Relaxed point defects in BaKSiTe3 (C2/m)

Each is one defect in a periodic cell, named by the atoms that it adds and removes. Nearby atoms may have rearranged, and its site needn't be the most stable one. Unless it was free, the lattice is the bulk crystal's, which may come from another functional.

One Ba vacancy (Ba7K8Si8Te24, charge -2), relaxed in r2SCAN:
47
Lattice="-6.9147 -6.9295 8.7751 -6.9147 6.9295 8.7751 -9.6062 -6.9295 -8.7732" pbc="T T T"
Si -9.576 -7.026 -7.593
K -10.997 -4.391 -4.479
Te -13.589 -8.886 -2.069
Te -9.953 -6.873 -2.051
Te -13.54 -4.815 -1.97
Te -9.505 -2.005 -2.014
Si -12.342 -6.915 -1.189
Ba -4.097 -2.245 -0.07
Ba -8.26 -4.575 -0.005
Ba -12.418 -2.241 0.054
Si -12.337 -6.912 1.202
Si -8.232 0.054 1.177
Te -15.395 -2.28 1.912
Te -11.088 -8.971 2.026
Te -11.1 -4.839 2.017
Te -7.011 -2.007 1.995
Te -2.371 -0.037 2.023
Te -10.614 0.092 2.013
Te -15.257 -11.99 2.085
Te -14.649 -6.992 2.116
K -13.786 -9.461 4.369
K -13.8 -4.415 4.364
K -17.896 -2.477 4.388
K -9.646 -2.527 4.384
K -9.628 2.514 4.397
K -5.525 -4.385 4.467
Te -8.791 -0.067 6.648
Te -21.065 -6.966 6.736
Te -12.815 -6.84 6.743
Te -8.179 -5.063 6.675
Te -12.344 -2.04 6.735
Te -12.338 2.089 6.745
Te -16.481 -4.852 6.783
Te -8.033 4.639 6.848
Si -15.196 -6.876 7.584
Si -11.1 0.018 7.566
Ba -19.509 -4.495 8.774
Ba -10.839 -4.496 8.763
Ba -15.174 -2.29 8.77
Ba -6.913 1.862 8.774
Si -11.093 0.011 9.957
Te -9.899 2.114 10.737
Te -13.866 -4.847 10.752
Te -9.84 -1.96 10.831
Te -13.483 0.054 10.817
K -12.446 -2.478 13.151
Si -13.86 -0.1 16.351

One Ba vacancy (Ba7K8Si8Te24, charge -1, atomic moments summing to 0.5 μB), relaxed in r2SCAN:
47
Lattice="-6.9147 -6.9295 8.7751 -6.9147 6.9295 8.7751 -9.6062 -6.9295 -8.7732" pbc="T T T"
Si -9.624 -7.053 -7.6
K -11.014 -4.369 -4.445
Te -13.607 -8.883 -2.062
Te -9.965 -6.872 -2.061
Te -13.553 -4.814 -1.96
Te -9.5 -2.005 -2.015
Si -12.347 -6.912 -1.189
Ba -4.132 -2.258 -0.055
Ba -8.259 -4.58 -0.005
Ba -12.387 -2.251 0.044
Si -12.333 -6.922 1.197
Si -8.233 0.06 1.179
Te -15.38 -2.24 1.926
Te -15.292 -11.992 2.037
Te -11.09 -8.974 2.031
Te -11.113 -4.847 2.025
Te -7.02 -2.005 1.997
Te -2.391 -0.031 2.032
Te -10.62 0.092 2.007
Te -14.657 -7.026 2.094
K -9.671 -2.488 4.349
K -13.762 -9.423 4.412
K -13.805 -4.438 4.38
K -5.506 -4.367 4.433
K -17.909 -2.485 4.399
K -9.627 2.492 4.385
Te -21.044 -6.962 6.726
Te -8.148 -5.07 6.716
Te -12.342 -2.045 6.732
Te -8.779 -0.095 6.67
Te -12.327 2.078 6.736
Te -12.811 -6.841 6.752
Te -16.465 -4.846 6.773
Te -8.052 4.686 6.835
Si -15.196 -6.876 7.587
Si -11.103 0.009 7.567
Ba -19.45 -4.488 8.746
Ba -10.9 -4.489 8.792
Ba -15.171 -2.281 8.771
Ba -6.911 1.856 8.77
Si -11.091 0.016 9.952
Te -9.876 2.106 10.727
Te -13.873 -4.841 10.76
Te -9.824 -1.953 10.818
Te -13.471 0.056 10.828
K -12.436 -2.491 13.136
Si -13.809 -0.126 16.361

One Si vacancy (Ba8K8Si7Te24, charge +2), loosely relaxed in r2SCAN:
47
Lattice="-6.9147 -6.9295 8.7751 -6.9147 6.9295 8.7751 -9.6062 -6.9295 -8.7732" pbc="T T T"
Te -9.452 -6.674 -7.57
K -11.102 -4.258 -4.221
Te -10.05 -6.867 -2.055
Te -13.624 -8.988 -2.012
Te -13.708 -4.889 -2.01
Te -9.396 -2.005 -2.023
Si -12.422 -6.907 -1.196
Ba -12.274 -2.355 -0.063
Ba -16.537 -4.603 0.032
Ba -8.217 -4.616 0.036
Ba -4.173 -2.284 0.088
Si -12.391 -6.919 1.171
Si -8.245 0.044 1.2
Te -11.213 -9.022 1.945
Te -11.132 -4.898 2.012
Te -10.653 0.017 1.987
Te -14.753 -6.894 2.08
Te -15.135 -2.054 2.096
Te -7.044 -1.999 2.066
Te -2.404 0.091 2.224
K -9.72 2.507 4.328
K -5.53 -4.351 4.392
K -9.696 -2.424 4.377
K -13.601 -9.228 4.508
K -13.607 -4.447 4.465
K -17.853 -2.533 4.45
Te -21.087 -6.952 6.75
Te -16.257 -4.811 6.723
Te -8.663 0.085 6.706
Te -8.222 4.877 6.737
Te -12.704 -6.87 6.825
Te -12.246 -1.981 6.798
Te -12.258 2.113 6.798
Te -8.15 -4.815 6.863
Si -15.102 -6.885 7.609
Si -11.026 0.066 7.627
Ba -19.1 -4.632 8.586
Ba -6.924 -2.099 8.7
Ba -11.099 -4.519 8.85
Ba -15.14 -2.191 8.798
Si -10.97 0.059 10.001
Te -13.976 -4.823 10.817
Te -9.727 -1.999 10.826
Te -13.337 0.033 10.872
Te -9.758 2.104 10.862
K -12.45 -2.534 13.137
Si -13.895 -0.023 16.139

One Si vacancy (Ba8K8Si7Te24, charge -2), relaxed in r2SCAN:
47
Lattice="-6.9147 -6.9295 8.7751 -6.9147 6.9295 8.7751 -9.6062 -6.9295 -8.7732" pbc="T T T"
K -10.866 -4.532 -4.558
Te -13.54 -8.991 -2.059
Te -9.966 -6.929 -2.096
Te -13.529 -4.848 -2.052
Te -9.598 -2.029 -1.956
Si -12.34 -6.924 -1.223
Ba -8.27 -4.605 -0.047
Ba -4.142 -2.308 -0.012
Ba -16.448 -9.333 0.055
Ba -16.446 -4.5 0.056
Ba -12.523 -2.287 0.209
Si -12.306 -6.926 1.151
Si -8.254 0.003 1.223
Te -1.822 -0.002 1.174
Te -14.684 -6.92 1.931
Te -11.049 -8.947 1.997
Te -11.035 -4.919 2.013
Te -7.016 -2.061 2.034
Te -10.612 0.011 2.109
Te -15.118 -11.464 2.18
Te -15.113 -2.394 2.203
K -17.781 -2.409 4.233
K -13.788 -9.317 4.364
K -13.774 -4.544 4.372
K -9.696 -2.475 4.377
K -9.711 2.495 4.373
K -5.473 -4.551 4.498
Te -8.331 -4.804 6.577
Te -8.348 4.813 6.573
Te -12.872 -6.937 6.805
Te -16.497 -4.885 6.821
Te -12.283 -2.033 6.757
Te -8.661 0.013 6.753
Te -12.289 2.048 6.762
Te -21.526 -6.952 7.208
Si -15.264 -6.928 7.63
Si -11.037 0.008 7.58
Si -7.519 -6.93 7.697
Ba -11.052 -4.623 8.747
Ba -15.174 -2.31 8.734
Ba -19.453 -4.646 8.961
Si -11.037 0 9.95
Te -13.925 -4.866 10.808
Te -9.819 -2.054 10.788
Te -13.416 0.009 10.802
Te -9.812 2.046 10.797
K -12.406 -2.4 13.261

One Si vacancy (Ba8K8Si7Te24, charge -4), relaxed in r2SCAN:
47
Lattice="-6.9147 -6.9295 8.7751 -6.9147 6.9295 8.7751 -9.6062 -6.9295 -8.7732" pbc="T T T"
K -11.001 -4.652 -4.622
Te -13.555 -8.989 -2.014
Te -9.974 -6.931 -2.031
Te -13.55 -4.869 -2.006
Te -9.51 -2.066 -2.012
Si -12.363 -6.932 -1.181
Ba -4.053 -2.235 -0.074
Ba -16.52 -9.326 0.005
Ba -8.265 -4.594 -0.004
Ba -12.474 -2.238 0.085
Si -12.33 -6.931 1.194
Si -8.237 -0.001 1.195
Te -2.519 -0.002 1.844
Te -15.257 -11.724 1.944
Te -11.089 -8.971 2.029
Te -14.707 -6.927 1.993
Te -11.083 -4.896 2.032
Te -15.242 -2.143 1.962
Te -7.026 -2.071 2.008
Te -10.576 0 2.133
K -17.908 -2.278 4.155
K -13.876 -9.524 4.254
K -13.867 -4.341 4.258
K -9.571 -2.595 4.522
K -9.572 2.593 4.516
K -5.523 -4.64 4.607
Te -12.871 -6.934 6.645
Te -12.35 -2.04 6.746
Te -12.355 2.038 6.745
Te -16.424 -4.861 6.769
Te -8.176 -4.804 6.826
Te -8.732 0 6.78
Te -8.187 4.798 6.811
Te -20.961 -6.928 6.942
Si -15.211 -6.93 7.582
Si -11.11 0 7.581
Si -6.914 -6.91 8.721
Ba -10.978 -4.696 8.708
Ba -15.175 -2.336 8.775
Ba -6.917 2.415 8.777
Ba -19.384 -4.691 8.851
Si -11.077 0.003 9.955
Te -13.938 -4.862 10.783
Te -9.89 -2.058 10.784
Te -13.466 0.004 10.804
Te -9.887 2.06 10.79
K -12.442 -2.292 13.384

One Si vacancy (Ba8K8Si7Te24, charge +1, atomic moments summing to 0.5 μB), loosely relaxed in r2SCAN:
47
Lattice="-6.9147 -6.9295 8.7751 -6.9147 6.9295 8.7751 -9.6062 -6.9295 -8.7732" pbc="T T T"
Te -9.579 -6.501 -7.414
K -11.128 -4.236 -4.24
Te -10.037 -6.864 -2.085
Te -13.593 -9.015 -2.047
Te -13.705 -4.912 -1.985
Te -9.422 -1.997 -2.031
Si -12.408 -6.936 -1.209
Ba -8.202 -4.612 -0.015
Ba -12.311 -2.379 0.013
Ba -4.139 -2.208 0.144
Ba -16.476 -4.619 0.164
Si -12.353 -6.997 1.16
Si -8.245 0.052 1.184
Te -11.172 -9.096 1.944
Te -14.72 -7.067 2.049
Te -11.059 -4.995 1.995
Te -7.07 -2.012 2.049
Te -10.635 0.038 2.007
Te -14.981 -2.191 2.129
Te -2.636 0.291 2.207
K -17.81 -2.401 4.317
K -13.634 -4.515 4.362
K -5.532 -4.396 4.403
K -9.71 -2.416 4.368
K -9.621 2.517 4.382
K -13.585 -9.304 4.511
Te -16.264 -4.809 6.692
Te -8.233 -4.843 6.708
Te -12.301 -1.886 6.724
Te -21.132 -6.915 6.841
Te -12.721 -6.887 6.797
Te -8.626 0.06 6.752
Te -12.186 2.18 6.817
Te -8.175 4.891 6.9
Si -15.115 -6.88 7.589
Si -11.006 0.09 7.615
Ba -19.107 -4.667 8.574
Ba -11.116 -4.452 8.736
Ba -6.923 -2.274 8.675
Ba -15.149 -2.192 8.764
Si -10.975 0.073 9.988
Te -13.946 -4.817 10.773
Te -9.746 -1.991 10.799
Te -13.352 0.037 10.834
Te -9.788 2.116 10.879
K -12.47 -2.478 13.186
Si -13.929 0.067 16.325

One Si vacancy (Ba8K8Si7Te24, charge -1, atomic moments summing to 0.5 μB), loosely relaxed in r2SCAN:
47
Lattice="-6.9147 -6.9295 8.7751 -6.9147 6.9295 8.7751 -9.6062 -6.9295 -8.7732" pbc="T T T"
K -10.883 -4.421 -4.468
Te -13.56 -8.987 -2.07
Te -9.987 -6.926 -2.091
Te -13.558 -4.861 -2.065
Te -9.564 -2.034 -1.948
Si -12.359 -6.926 -1.223
Ba -8.265 -4.618 -0.019
Ba -4.102 -2.283 0.038
Ba -12.484 -2.31 0.147
Si -12.34 -6.93 1.152
Si -8.251 0.002 1.221
Te -1.654 0.001 1.198
Te -11.092 -8.954 2.003
Te -14.725 -6.924 1.953
Te -11.077 -4.918 2.012
Te -7.018 -2.057 2.038
Te -15.169 -11.399 2.146
Te -10.624 0.008 2.074
Te -15.153 -2.457 2.164
K -17.79 -2.508 4.311
K -13.764 -9.323 4.418
K -13.751 -4.538 4.426
K -9.719 -2.477 4.357
K -9.723 2.487 4.356
K -5.481 -4.543 4.48
Te -8.345 -4.819 6.566
Te -8.361 4.835 6.556
Te -8.697 0.007 6.703
Te -12.83 -6.933 6.823
Te -16.477 -4.886 6.827
Te -12.285 -2.056 6.79
Te -12.286 2.067 6.792
Te -21.504 -6.942 7.21
Si -15.23 -6.926 7.63
Si -11.057 0.005 7.588
Si -7.485 -6.927 7.661
Ba -6.899 -2.334 8.73
Ba -6.899 2.36 8.73
Ba -11.015 -4.642 8.803
Ba -15.178 -2.303 8.763
Ba -19.405 -4.625 8.903
Si -11.031 0.002 9.958
Te -13.927 -4.872 10.814
Te -9.799 -2.044 10.79
Te -13.405 0.006 10.817
Te -9.795 2.043 10.795
K -12.407 -2.399 13.248

One Si vacancy (Ba8K8Si7Te24, charge -3, atomic moments summing to 0.5 μB), relaxed in r2SCAN:
47
Lattice="-6.9147 -6.9295 8.7751 -6.9147 6.9295 8.7751 -9.6062 -6.9295 -8.7732" pbc="T T T"
K -10.922 -4.645 -4.644
Te -13.54 -8.991 -2.059
Te -9.97 -6.927 -2.079
Te -13.54 -4.856 -2.051
Te -9.555 -2.045 -1.976
Si -12.352 -6.925 -1.222
Ba -16.461 -9.342 0.046
Ba -8.271 -4.603 -0.042
Ba -16.462 -4.501 0.048
Ba -4.124 -2.286 -0.025
Ba -12.514 -2.252 0.135
Si -12.313 -6.927 1.151
Si -8.258 0.004 1.213
Te -2.142 0.006 1.451
Te -14.689 -6.923 1.937
Te -11.059 -8.952 1.994
Te -11.05 -4.911 2.004
Te -7.036 -2.066 2.028
Te -15.124 -11.51 2.126
Te -15.115 -2.344 2.137
Te -10.607 0.009 2.12
K -17.834 -2.288 4.136
K -13.806 -9.362 4.327
K -13.796 -4.5 4.335
K -9.664 -2.525 4.429
K -9.666 2.537 4.43
K -5.499 -4.566 4.513
Te -8.267 -4.832 6.684
Te -12.31 -2.036 6.747
Te -12.317 2.042 6.746
Te -8.276 4.841 6.687
Te -12.864 -6.936 6.76
Te -16.467 -4.877 6.796
Te -8.687 0.006 6.763
Te -21.258 -6.936 6.978
Si -15.244 -6.926 7.613
Si -11.066 0.005 7.575
Si -7.323 -6.926 7.984
Ba -11.036 -4.643 8.741
Ba -15.183 -2.321 8.734
Ba -19.436 -4.676 8.899
Si -11.048 0 9.946
Te -13.944 -4.861 10.803
Te -9.838 -2.053 10.783
Te -13.436 0.004 10.786
Te -9.835 2.049 10.787
K -12.423 -2.368 13.286

One Te vacancy (Ba8K8Si8Te23, charge +2), relaxed in r2SCAN:
47
Lattice="-6.9147 -6.9295 8.7751 -6.9147 6.9295 8.7751 -9.6062 -6.9295 -8.7732" pbc="T T T"
K -11.106 -4.373 -4.271
Te -10.074 -6.919 -2.058
Te -13.65 -9.024 -2.011
Te -13.723 -4.93 -2.004
Te -9.447 -2.036 -2.04
Si -12.441 -6.957 -1.186
Ba -12.341 -2.348 -0.072
Ba -8.282 -4.657 0.024
Ba -4.27 -2.338 0.134
Ba -16.455 -4.697 0.179
Si -16.964 -0.743 0.707
Si -12.392 -6.982 1.181
Si -8.284 0.021 1.186
Te -11.152 -9.043 1.965
Te -11.181 -4.92 1.995
Te -15.234 -1.925 1.998
Te -10.688 0.005 1.986
Te -14.751 -7.061 2.098
Te -7.125 -2.044 2.053
Te -2.384 -0.026 2.05
K -5.533 -4.323 4.331
K -13.677 -4.522 4.398
K -17.889 -2.535 4.429
K -9.713 -2.402 4.369
K -9.74 2.465 4.351
K -13.603 -9.324 4.515
Te -21.01 -6.869 6.649
Te -16.275 -4.843 6.701
Te -8.175 -4.763 6.722
Te -8.669 0.127 6.735
Te -12.739 -6.925 6.807
Te -12.231 -2.027 6.779
Te -12.307 2.059 6.797
Te -8.122 4.962 7.127
Si -6.808 -6.667 7.477
Si -15.139 -6.924 7.592
Si -11.04 0.035 7.623
Ba -19.09 -4.632 8.593
Ba -6.971 -2.136 8.656
Ba -11.09 -4.601 8.818
Ba -15.123 -2.231 8.765
Si -10.995 0.012 9.997
Te -13.991 -4.855 10.801
Te -9.754 -2.054 10.814
Te -13.363 0.008 10.863
Te -9.771 2.052 10.853
K -12.451 -2.539 13.151

One Te vacancy (Ba8K8Si8Te23, charge +1, atomic moments summing to 0.4 μB), loosely relaxed in r2SCAN:
47
Lattice="-6.9147 -6.9295 8.7751 -6.9147 6.9295 8.7751 -9.6062 -6.9295 -8.7732" pbc="T T T"
K -11.115 -4.324 -4.242
Te -13.62 -9.037 -2.002
Te -10.063 -6.88 -2.039
Te -13.732 -4.928 -1.99
Te -9.453 -2.021 -2.022
Si -12.438 -6.944 -1.184
Ba -8.222 -4.613 0.027
Ba -12.35 -2.385 -0.001
Ba -4.071 -2.268 0.05
Ba -16.545 -4.444 0.081
Si -17.064 -0.961 0.891
Si -12.41 -6.973 1.18
Si -8.229 0.013 1.188
Te -11.24 -9.094 1.924
Te -11.12 -4.968 2.021
Te -7.003 -2.026 2.022
Te -10.629 -0.036 1.999
Te -14.784 -6.941 2.051
Te -15.105 -1.821 2.177
Te -2.408 0.094 2.174
K -9.713 2.486 4.308
K -13.697 -4.447 4.366
K -5.537 -4.447 4.419
K -17.876 -2.48 4.415
K -9.618 -2.464 4.408
K -13.632 -9.26 4.492
Te -8.268 4.86 6.487
Te -16.285 -4.831 6.714
Te -8.663 0.136 6.727
Te -21.132 -7.014 6.812
Te -12.739 -6.892 6.783
Te -12.239 -2.005 6.777
Te -12.281 2.102 6.791
Te -8.126 -4.857 6.893
Si -15.126 -6.909 7.595
Si -11.038 0.058 7.606
Ba -19.14 -4.729 8.579
Ba -6.957 -2.094 8.654
Ba -11.065 -4.582 8.822
Ba -15.151 -2.219 8.78
Si -10.994 0.036 9.98
Te -13.972 -4.836 10.779
Te -9.748 -2.023 10.798
Te -13.364 0.009 10.842
Te -9.789 2.074 10.857
K -12.432 -2.529 13.127
Si -13.943 -0.107 16.287

One interstitial Ba atom (Ba9K8Si8Te24, charge +2), relaxed in r2SCAN:
49
Lattice="-6.9147 -6.9295 8.7751 -6.9147 6.9295 8.7751 -9.6062 -6.9295 -8.7732" pbc="T T T"
Si -9.572 -6.977 -7.632
K -10.998 -4.521 -4.427
Te -9.426 -2.1 -2.095
Te -13.575 -9.046 -1.98
Te -10.006 -6.944 -2.044
Te -13.645 -4.963 -1.988
Si -12.371 -6.982 -1.198
Ba -8.223 -4.642 -0.053
Ba -12.357 -2.323 -0.131
Ba -16.495 -9.209 0.008
Ba -4.123 -2.39 -0.023
Ba -16.496 -4.694 0.085
Si -8.162 -0.047 1.082
Si -12.394 -6.98 1.175
Te -15.292 -11.835 1.92
Te -15.205 -2.057 1.944
Te -10.559 -0.086 1.883
Te -11.124 -9.052 2
Te -11.147 -4.9 2.014
Te -6.963 -2.08 1.973
Te -2.334 -0.095 1.978
Te -14.719 -6.986 2.112
K -13.819 -9.62 4.344
Ba -9.56 -6.977 4.314
K -9.66 2.212 4.339
K -13.819 -4.351 4.361
K -5.423 -4.332 4.375
K -17.86 -2.518 4.37
K -9.589 -2.291 4.378
Te -21.053 -6.978 6.603
Te -12.682 -6.976 6.611
Te -16.373 -4.947 6.688
Te -8.12 -4.905 6.711
Te -12.298 1.969 6.734
Te -8.102 4.801 6.701
Te -12.213 -2.137 6.753
Te -8.692 0.004 6.837
Si -15.113 -6.98 7.477
Si -11.091 -0.055 7.628
Ba -19.286 -4.744 8.708
Ba -15.13 -2.356 8.655
Ba -11.033 -4.689 8.819
Si -11.047 -0.054 10.007
Te -13.943 -4.898 10.731
Te -9.803 -2.092 10.798
Te -9.831 1.999 10.806
Te -13.485 -0.059 10.87
K -12.337 -2.704 13.137
Si -13.769 -0.049 16.317

One interstitial Si atom (Ba8K8Si9Te24, charge +2), relaxed in r2SCAN:
49
Lattice="-6.9147 -6.9295 8.7751 -6.9147 6.9295 8.7751 -9.6062 -6.9295 -8.7732" pbc="T T T"
Si -9.606 -6.935 -7.568
K -11.052 -4.432 -4.375
Te -9.991 -6.934 -2.046
Te -9.592 -2.037 -2.003
Te -13.592 -8.999 -1.867
Te -13.592 -4.86 -1.871
Si -12.346 -6.93 -1.203
Ba -8.144 -4.575 -0.155
Ba -4.126 -2.255 -0.055
Ba -16.563 -9.245 0.065
Ba -12.39 -2.245 0.092
Si -12.379 -6.936 1.157
Si -8.239 -0.005 1.185
Te -7.002 -2.066 1.976
Te -2.375 -0.004 2.045
Te -15.303 -11.81 2.056
Te -10.936 -8.845 2.135
Te -14.671 -6.926 2.101
Te -10.929 -5.036 2.147
Te -15.305 -2.062 2.053
Te -10.593 -0.004 2.113
Si -9.322 -6.945 3.217
K -13.873 -9.485 4.448
K -17.966 -2.507 4.398
K -9.499 -2.406 4.447
K -9.501 2.4 4.444
K -13.871 -4.379 4.452
K -5.491 -4.385 4.457
Te -12.88 -6.935 6.683
Te -8.123 -4.883 6.747
Te -12.239 -2.07 6.663
Te -12.238 2.065 6.666
Te -8.13 4.888 6.741
Te -21.029 -6.936 6.789
Te -16.504 -4.899 6.769
Te -8.671 -0.005 6.827
Si -11.095 -0.004 7.521
Si -15.241 -6.934 7.591
Ba -15.055 -2.365 8.617
Ba -11.04 -4.684 8.718
Ba -6.962 2.313 8.829
Ba -19.306 -4.695 8.863
Si -11.079 -0.004 9.896
Te -13.918 -4.873 10.75
Te -9.948 -2.06 10.766
Te -9.946 2.053 10.766
Te -13.616 -0.004 10.937
K -12.407 -2.551 13.233
Si -13.815 0 16.381

One interstitial Si atom (Ba8K8Si9Te24, charge +4), relaxed in r2SCAN:
49
Lattice="-6.9147 -6.9295 8.7751 -6.9147 6.9295 8.7751 -9.6062 -6.9295 -8.7732" pbc="T T T"
Si -9.662 -6.932 -7.674
K -11.128 -4.465 -4.438
Te -9.584 -2.1 -2.063
Te -13.626 -8.996 -1.885
Te -10.01 -6.942 -1.922
Te -13.615 -4.857 -1.873
Si -12.406 -6.932 -1.28
Ba -3.972 -2.32 -0.058
Ba -8.077 -4.632 -0.013
Ba -12.423 -2.219 0.056
Si -8.054 -0.004 1.021
Si -12.47 -6.935 1.095
Te -15.339 -11.842 1.942
Te -15.343 -2.025 1.944
Te -6.872 -2.036 1.86
Te -10.429 0.006 1.885
Te -2.398 0.005 2.005
Te -14.707 -6.935 2.446
Te -11.344 -8.84 2.515
Te -11.342 -5.033 2.521
Si -12.53 -6.936 3.827
K -18.046 -2.466 4.331
K -5.454 -4.474 4.365
K -9.4 -2.33 4.4
K -9.392 2.329 4.404
K -14.049 -10.2 4.532
K -14.045 -3.665 4.532
Te -12.795 -6.933 6.342
Te -8.099 -4.882 6.649
Te -16.49 -4.828 6.71
Te -8.094 4.875 6.652
Te -21.006 -6.932 6.751
Te -12.156 -2.031 6.766
Te -8.575 -0.007 6.799
Te -12.141 2.041 6.762
Si -15.364 -6.931 7.415
Si -10.949 0.002 7.639
Ba -10.883 -4.595 8.717
Ba -19.338 -4.706 8.817
Ba -6.981 -2.371 8.764
Ba -14.993 -2.314 8.781
Ba -6.983 2.362 8.763
Si -10.99 0.004 9.997
Te -13.764 -4.915 10.64
Te -9.765 -2.047 10.805
Te -13.38 -0.001 10.829
Te -9.773 2.058 10.803
K -12.363 -2.461 13.141
Si -13.814 -0.002 16.289

One interstitial Si atom (Ba8K8Si9Te24, charge -2), relaxed in r2SCAN:
49
Lattice="-6.9147 -6.9295 8.7751 -6.9147 6.9295 8.7751 -9.6062 -6.9295 -8.7732" pbc="T T T"
K -11.02 -4.345 -4.342
Te -10.082 -6.878 -2.054
Te -13.644 -9.009 -2.007
Te -13.68 -4.835 -1.992
Te -9.588 -2.025 -1.971
Si -12.464 -6.913 -1.2
Ba -8.243 -4.584 -0.045
Ba -3.866 -2.222 0.047
Ba -16.501 -9.278 0.091
Ba -16.527 -4.201 0.076
Ba -12.554 -2.207 0.128
Si -17.047 -0.851 0.68
Si -12.401 -6.932 1.159
Si -8.244 -0.014 1.21
Si -14.915 -0.139 1.395
Te -11.229 -9.046 1.891
Te -14.782 -6.842 1.992
Te -11.077 -4.933 1.959
Te -6.979 -2.049 1.996
Te -10.618 -0.029 2.049
Te -2.446 0.224 2.036
Te -15.148 -11.598 2.391
Te -14.785 -2.317 2.818
K -17.916 -2.355 4.319
K -9.757 2.384 4.323
K -13.708 -9.313 4.418
K -5.569 -4.393 4.362
K -9.666 -2.398 4.39
K -13.528 -4.754 4.551
Te -21.351 -7.034 6.507
Te -8.284 -4.706 6.578
Te -16.424 -4.875 6.798
Te -12.3 -1.936 6.771
Te -12.224 2.147 6.847
Te -12.819 -7.051 6.89
Te -8.616 0.084 6.858
Si -7.314 -6.994 7.244
Si -15.238 -6.936 7.629
Si -11.016 0.069 7.627
Ba -11.069 -4.581 8.722
Ba -15.242 -2.248 8.743
Ba -19.532 -4.865 8.789
Si -11.032 0.034 9.988
Te -13.978 -4.843 10.744
Te -9.848 -2.052 10.787
Te -13.426 0.033 10.789
Te -9.786 2.053 10.866
K -12.523 -2.601 13.054
Te -15.425 -2.006 14.87

One interstitial Si atom (Ba8K8Si9Te24, charge -4), loosely relaxed in r2SCAN:
49
Lattice="-6.9147 -6.9295 8.7751 -6.9147 6.9295 8.7751 -9.6062 -6.9295 -8.7732" pbc="T T T"
Si -9.536 -6.76 -7.567
K -10.906 -4.234 -4.365
Te -13.703 -4.944 -2.322
Te -13.651 -9.028 -2.056
Te -10.136 -6.877 -2.052
Te -9.248 -2.276 -1.822
Si -12.544 -6.913 -1.147
Ba -12.392 -2.516 -0.165
Ba -4.113 -2.177 0.045
Ba -16.461 -9.018 0.078
Ba -8.187 -4.948 0.305
Si -12.636 -7.107 1.242
Si -8.384 -0.084 1.707
Te -15.324 -1.974 1.917
Te -11.239 -0.274 1.88
Te -15.094 -6.511 1.967
Te -11.29 -4.98 1.995
Te -6.828 -2.393 2.032
Te -2.314 0.208 2.047
Te -15.245 -11.625 2.101
K -5.405 -4.826 4.091
K -9.603 -2.454 4.171
K -10.153 1.749 4.248
K -13.619 -9.006 4.259
K -17.947 -2.414 4.329
K -13.808 -4.361 4.407
Te -8.579 -0.01 6.627
Te -16.53 -5.147 6.736
Te -7.967 -4.625 6.732
Te -12.16 -1.9 6.651
Te -8.186 5.203 6.664
Te -21.029 -6.886 6.781
Te -12.865 -6.774 6.918
Te -12.305 2.128 6.861
Si -6.893 -6.74 7.615
Si -10.922 0.125 7.685
Si -15.225 -7.022 7.976
Ba -15.167 -2.43 8.436
Ba -6.93 2.531 8.449
Ba -10.874 -4.389 8.717
Ba -19.275 -4.605 8.863
Si -11.103 0.304 10.077
Te -13.681 -4.619 10.548
Te -9.462 2.291 10.662
Te -9.731 -1.842 10.793
Te -17.559 -2.388 10.901
Te -14.008 -0.679 11.136
Si -15.208 -2.844 11.994
K -12.208 -2.537 13.215

One interstitial Si atom (Ba8K8Si9Te24, charge +1, atomic moments summing to 0.3 μB), loosely relaxed in r2SCAN:
49
Lattice="-6.9147 -6.9295 8.7751 -6.9147 6.9295 8.7751 -9.6062 -6.9295 -8.7732" pbc="T T T"
Si -9.552 -6.934 -7.573
K -10.982 -4.412 -4.379
Te -13.63 -9.008 -1.985
Te -10.05 -6.934 -2.025
Te -13.632 -4.852 -1.979
Te -9.501 -2.057 -1.979
Si -12.431 -6.931 -1.25
Ba -8.2 -4.66 -0.026
Ba -16.541 -4.614 0.031
Ba -12.376 -2.253 -0.006
Ba -4.113 -2.278 0.035
Si -12.533 -6.938 1.111
Si -8.25 -0.002 1.203
Te -15.238 -11.81 2.033
Te -15.235 -2.057 2.033
Te -7.038 -2.067 2.018
Te -11.184 -8.914 2.058
Te -14.799 -6.934 2.11
Te -11.183 -4.966 2.068
Te -10.626 -0.001 2.07
Te -2.313 -0.001 2.071
Si -9.512 -6.942 2.934
K -5.524 -4.429 4.392
K -17.896 -2.523 4.391
K -13.81 -9.494 4.485
K -13.81 -4.379 4.478
K -9.594 -2.424 4.458
K -9.594 2.419 4.457
Te -21.053 -6.937 6.734
Te -12.812 -6.936 6.735
Te -16.414 -4.877 6.794
Te -8.144 -4.888 6.769
Te -12.229 -2.052 6.799
Te -8.628 -0.001 6.776
Te -12.226 2.05 6.8
Te -8.144 4.878 6.77
Si -15.182 -6.932 7.608
Si -11.003 -0.002 7.637
Ba -15.114 -2.276 8.75
Ba -19.294 -4.686 8.761
Ba -11.029 -4.656 8.805
Ba -6.935 -2.326 8.799
Si -10.955 -0.001 10.007
Te -13.953 -4.867 10.796
Te -9.781 -2.078 10.827
Te -13.398 -0.005 10.819
Te -9.777 2.072 10.833
K -12.437 -2.512 13.166
Si -13.828 -0.005 16.376
